Relaxed structures: Fm-3m LiBr(100) on F-43m ZrCoBi(100)

5 cells of LiBr(100) on 4 of ZrCoBi(100), with [031] along [01-1]; the film is strained by +1.4% and +1.4% in the plane and −0.7% along its normal. The learned potential PET-MAD placed the film on the substrate, for up to three pairs of terminations. DFT then relaxed up to 6 Å on each side of the interface, with the rest of the substrate held and the rest of the film rigid, and the same atoms of each slab alone.

The interface (32 Bi, 35 Br, 32 Co, 35 Li and 32 Zr atoms), relaxed in r2SCAN+rVV10:
166
Lattice="0 8.7221 0 -8.7221 0 0 0 0 56" pbc="T T F"
Co -4.36 2.189 6.732
Co -8.721 6.55 6.732
Bi 0.001 0.213 7.719
Bi -8.72 4.162 7.721
Bi -4.36 4.574 7.719
Bi -4.359 8.523 7.721
Zr -6.335 2.188 8.072
Zr -2.384 2.189 8.071
Zr -1.974 6.549 8.072
Zr -6.745 6.55 8.071
Co -6.539 0.005 9.476
Co -2.176 0.006 9.476
Co -6.537 4.367 9.476
Co -2.178 4.366 9.476
Zr -4.36 0.011 10.937
Zr -8.721 4.372 10.937
Zr -4.361 4.358 10.935
Zr 0 8.719 10.935
Bi -6.547 2.185 11.042
Bi -2.176 2.185 11.041
Bi -6.537 6.546 11.041
Bi -2.186 6.546 11.042
Co -4.361 2.18 12.532
Co 0 2.18 12.532
Co -4.361 6.542 12.532
Co 0 6.542 12.532
Bi -4.361 0 14.073
Bi 0 0 14.073
Zr -6.542 2.18 14.073
Zr -2.18 2.18 14.073
Bi -4.361 4.361 14.073
Bi 0 4.361 14.073
Zr -6.542 6.542 14.073
Zr -2.18 6.542 14.073
Co -6.542 0 15.615
Co -2.18 0 15.615
Co -6.542 4.361 15.615
Co -2.18 4.361 15.615
Zr -4.361 0 17.157
Zr 0 0 17.157
Bi -6.542 2.18 17.157
Bi -2.18 2.18 17.157
Zr -4.361 4.361 17.157
Zr 0 4.361 17.157
Bi -6.542 6.542 17.157
Bi -2.18 6.542 17.157
Co -4.361 2.18 18.699
Co 0 2.18 18.699
Co -4.361 6.542 18.699
Co 0 6.542 18.699
Bi -4.361 0 20.241
Bi 0 0 20.241
Zr -6.542 2.18 20.241
Zr -2.18 2.18 20.241
Bi -4.361 4.361 20.241
Bi 0 4.361 20.241
Zr -6.542 6.542 20.241
Zr -2.18 6.542 20.241
Co -6.542 0 21.783
Co -2.18 0 21.783
Co -6.542 4.361 21.783
Co -2.18 4.361 21.783
Zr -4.361 0 23.325
Zr 0 0 23.325
Bi -6.542 2.18 23.325
Bi -2.18 2.18 23.325
Zr -4.361 4.361 23.325
Zr 0 4.361 23.325
Bi -6.542 6.542 23.325
Bi -2.18 6.542 23.325
Co -4.361 2.18 24.866
Co 0 2.18 24.866
Co -4.361 6.542 24.866
Co 0 6.542 24.866
Bi -4.364 0.01 26.388
Zr -6.559 2.178 26.423
Zr -2.165 2.185 26.449
Bi -4.362 4.346 26.395
Bi -0.003 4.373 26.387
Zr -6.528 6.532 26.431
Bi -0.009 8.704 26.356
Zr -2.205 6.54 26.454
Co -2.169 0.002 27.94
Co -6.528 4.355 27.926
Co -6.576 8.714 27.912
Co -2.193 4.363 27.956
Zr -0.005 0.174 29.348
Zr -0.041 4.215 29.424
Zr -4.38 8.575 29.425
Bi -6.369 2.162 29.546
Zr -4.358 4.501 29.454
Bi -2.332 2.179 29.635
Bi -6.744 6.518 29.568
Bi -2.049 6.574 29.652
Co -8.656 2.321 30.777
Co -4.444 6.632 30.787
Br -4.097 4.448 32.471
Li -6.583 5.543 32.727
Br -5.471 8.001 32.729
Li -4.849 1.857 32.844
Li -1.468 3.431 32.763
Li -2.805 7.163 32.842
Br -7.603 2.669 32.935
Br -0.375 6.206 33.047
Br -2.212 0.911 33.142
Li -8.452 0.073 33.186
Br -4.88 1.867 35.577
Br -1.409 3.582 35.636
Br -6.518 5.305 35.574
Li -0.46 6.127 35.639
Br -3.103 7 35.631
Li -5.627 7.905 35.625
Br -8.244 0.067 35.697
Li -2.27 0.95 35.687
Li -7.524 2.729 35.665
Li -3.981 4.446 35.731
Li -8.323 0.075 38.336
Br -2.217 0.947 38.336
Li -4.834 1.819 38.336
Br -7.45 2.691 38.336
Li -1.345 3.563 38.336
Br -3.962 4.436 38.336
Li -6.578 5.308 38.336
Br -0.473 6.18 38.336
Li -3.089 7.052 38.336
Br -5.706 7.925 38.336
Br -8.323 0.075 41.039
Li -2.217 0.947 41.039
Br -4.834 1.819 41.039
Li -7.45 2.691 41.039
Br -1.345 3.563 41.039
Li -3.962 4.436 41.039
Br -6.578 5.308 41.039
Li -0.473 6.18 41.039
Br -3.089 7.052 41.039
Li -5.706 7.925 41.039
Li -8.323 0.075 43.741
Br -2.217 0.947 43.741
Li -4.834 1.819 43.741
Br -7.45 2.691 43.741
Li -1.345 3.563 43.741
Br -3.962 4.436 43.741
Li -6.578 5.308 43.741
Br -0.473 6.18 43.741
Li -3.089 7.052 43.741
Br -5.706 7.925 43.741
Br -8.323 0.071 46.402
Br -4.834 1.816 46.402
Br -1.345 3.56 46.402
Br -6.578 5.305 46.402
Br -3.089 7.049 46.402
Li -2.202 0.954 46.483
Li -7.436 2.699 46.483
Li -3.947 4.443 46.483
Li -0.458 6.187 46.483
Li -5.691 7.932 46.483
Li -8.319 0.077 48.953
Li -4.83 1.821 48.953
Li -1.341 3.566 48.953
Li -6.574 5.31 48.953
Li -3.085 7.055 48.953
Br -2.215 0.945 49.178
Br -7.449 2.689 49.178
Br -3.96 4.433 49.178
Br -0.471 6.178 49.178
Br -5.704 7.922 49.178

The strained slab of Fm-3m LiBr(100) alone (35 Br and 35 Li atoms), relaxed in r2SCAN+rVV10:
70
Lattice="0 8.7221 0 -8.7221 0 0 0 0 30.24" pbc="T T F"
Br -2.242 0.89 6.981
Br -7.476 2.635 6.981
Br -3.987 4.379 6.981
Br -0.498 6.123 6.981
Br -5.731 7.868 6.981
Li -8.347 0.019 7.206
Li -4.858 1.764 7.206
Li -1.37 3.508 7.206
Li -6.603 5.253 7.206
Li -3.114 6.997 7.206
Li -2.242 0.893 9.676
Li -7.475 2.637 9.676
Li -3.986 4.382 9.676
Li -0.497 6.126 9.676
Li -5.731 7.87 9.676
Br -8.349 0.019 9.757
Br -4.86 1.763 9.757
Br -1.371 3.507 9.757
Br -6.604 5.252 9.757
Br -3.115 6.996 9.757
Li -8.35 0.02 12.417
Br -2.244 0.893 12.417
Li -4.861 1.765 12.417
Br -7.477 2.637 12.417
Li -1.372 3.509 12.417
Br -3.989 4.382 12.417
Li -6.605 5.254 12.417
Br -0.5 6.126 12.417
Li -3.116 6.998 12.417
Br -5.733 7.87 12.417
Br -8.35 0.02 15.12
Li -2.244 0.893 15.12
Br -4.861 1.765 15.12
Li -7.477 2.637 15.12
Br -1.372 3.509 15.12
Li -3.989 4.382 15.12
Br -6.605 5.254 15.12
Li -0.5 6.126 15.12
Br -3.116 6.998 15.12
Li -5.733 7.87 15.12
Li -8.35 0.02 17.822
Br -2.244 0.893 17.822
Li -4.861 1.765 17.822
Br -7.477 2.637 17.822
Li -1.372 3.509 17.822
Br -3.989 4.382 17.822
Li -6.605 5.254 17.822
Br -0.5 6.126 17.822
Li -3.116 6.998 17.822
Br -5.733 7.87 17.822
Br -8.35 0.017 20.483
Br -4.861 1.762 20.483
Br -1.372 3.506 20.483
Br -6.605 5.251 20.483
Br -3.116 6.995 20.483
Li -2.229 0.9 20.563
Li -7.462 2.644 20.563
Li -3.974 4.389 20.563
Li -0.485 6.133 20.563
Li -5.718 7.878 20.563
Li -8.345 0.023 23.034
Li -4.857 1.767 23.034
Li -1.368 3.512 23.034
Li -6.601 5.256 23.034
Li -3.112 7 23.034
Br -2.242 0.89 23.259
Br -7.476 2.635 23.259
Br -3.987 4.379 23.259
Br -0.498 6.124 23.259
Br -5.731 7.868 23.259
